Relaxed crystal structures

InTaN2 (Pbca), relaxed in r2SCAN:
{"group": "Pbca", "cell": {"a": 5.691, "b": 12.041, "c": 16.399}, "sites": [["In", "8c", 0.755, -0.015, 0.0612], ["In", "8c", 0.8295, 0.2425, 0.1823], ["Ta", "8c", 0.2509, -0.0149, 0.1889], ["Ta", "8c", 0.3067, 0.2488, 0.0604], ["N", "8c", 0.6352, 0.2882, 0.0395], ["N", "8c", 0.1404, 0.3629, 0.1211], ["N", "8c", 0.917, 0.9732, 0.2077], ["N", "8c", 0.3034, 0.1191, 0.127]]}

InPaN2 (R-3m), relaxed in r2SCAN:
{"group": "R-3m", "cell": {"a": 3.584, "c": 19.546}, "sites": [["In", "3a", 0, 0, 0], ["Pa", "3b", 0, 0, 0.5], ["N", "6c", 0, 0, 0.2177]]}
